Relaxed surfaces of NbAu2 (P6/mmm)

Miller indices refer to the conventional cell with roughly a = 4.6 Å, c = 2.7 Å. A slab's termination, or an adsorbate's site, needn't be the most stable one. Unless it was free, the lattice is the bulk crystal's, which may come from another functional.

A (11-20) slab (8 Au and 4 Nb atoms), relaxed in RPBE:
12
Lattice="2.7809 0 0 0 8.1782 0 0 0 21.8625" pbc="T T F"
Au 1.39 2.62 7.232
Au 1.39 5.559 7.232
Nb 0 0 7.621
Nb 0 4.089 9.566
Au 1.39 1.374 9.769
Au 1.39 6.804 9.769
Au 1.39 2.715 12.093
Au 1.39 5.463 12.093
Nb 0 0 12.296
Nb 0 4.089 14.242
Au 1.39 1.47 14.631
Au 1.39 6.709 14.631

A (11-20) slab with CO added as an adsorbate (24 Au, 1 C, 12 Nb and 1 O atoms), relaxed in RPBE with the first 18 atoms held:
38
Lattice="8.3428 0 0 -2.7809 8.1782 0 0 0 21.8625" pbc="T T F"
Au 1.39 2.62 5.982
Au 4.171 2.62 5.982
Au 6.952 2.62 5.982
Au -1.39 5.559 5.982
Au 1.39 5.559 5.982
Au 4.171 5.559 5.982
Nb 0 0 6.371
Nb 2.781 0 6.371
Nb 5.562 0 6.371
Nb 0 4.089 8.316
Nb 2.781 4.089 8.316
Nb 5.562 4.089 8.316
Au 1.39 1.374 8.519
Au 4.171 1.374 8.519
Au 6.952 1.374 8.519
Au -1.39 6.804 8.519
Au 1.39 6.804 8.519
Au 4.171 6.804 8.519
Au 1.435 2.722 10.833
Au 4.209 2.713 10.846
Au -1.353 5.442 10.845
Au 4.214 5.446 10.833
Au 1.442 5.467 10.841
Au 6.991 2.712 10.858
Nb -2.729 8.174 10.989
Nb 0.035 8.157 10.972
Nb 5.564 0.016 11.057
Nb 0.026 4.105 13.002
Nb 2.835 4.091 13.053
Nb 5.511 4.064 13.059
Au 6.998 1.305 13.287
Au -1.351 6.883 13.261
Au 4.196 1.427 13.35
Au 1.425 1.547 13.392
Au 1.428 6.707 13.371
Au 4.203 6.666 13.364
C -1.197 4.099 14.651
O 6.142 4.085 15.35

A (11-20) slab with CO added as an adsorbate (24 Au, 1 C, 12 Nb and 1 O atoms), relaxed in RPBE with the first 18 atoms held:
38
Lattice="8.3428 0 0 -2.7809 8.1782 0 0 0 21.8625" pbc="T T F"
Au 1.39 2.62 5.982
Au 4.171 2.62 5.982
Au 6.952 2.62 5.982
Au -1.39 5.559 5.982
Au 1.39 5.559 5.982
Au 4.171 5.559 5.982
Nb 0 0 6.371
Nb 2.781 0 6.371
Nb 5.562 0 6.371
Nb 0 4.089 8.316
Nb 2.781 4.089 8.316
Nb 5.562 4.089 8.316
Au 1.39 1.374 8.519
Au 4.171 1.374 8.519
Au 6.952 1.374 8.519
Au -1.39 6.804 8.519
Au 1.39 6.804 8.519
Au 4.171 6.804 8.519
Au 1.394 2.727 10.833
Au 4.168 2.712 10.839
Au 6.946 2.71 10.845
Au -1.394 5.451 10.833
Au 1.397 5.468 10.845
Au 4.175 5.466 10.839
Nb 5.562 0 11.049
Nb 8.329 0.011 11.051
Nb 0.014 8.167 11.051
Nb 0 4.089 12.999
Nb 2.866 4.094 13.018
Nb 5.477 4.084 13.018
Au 1.393 1.44 13.332
Au 6.945 1.411 13.342
Au -1.393 6.738 13.332
Au 1.398 6.767 13.342
Au 4.169 1.492 13.395
Au 4.174 6.686 13.395
C 0 4.089 15.106
O 0 4.089 16.271
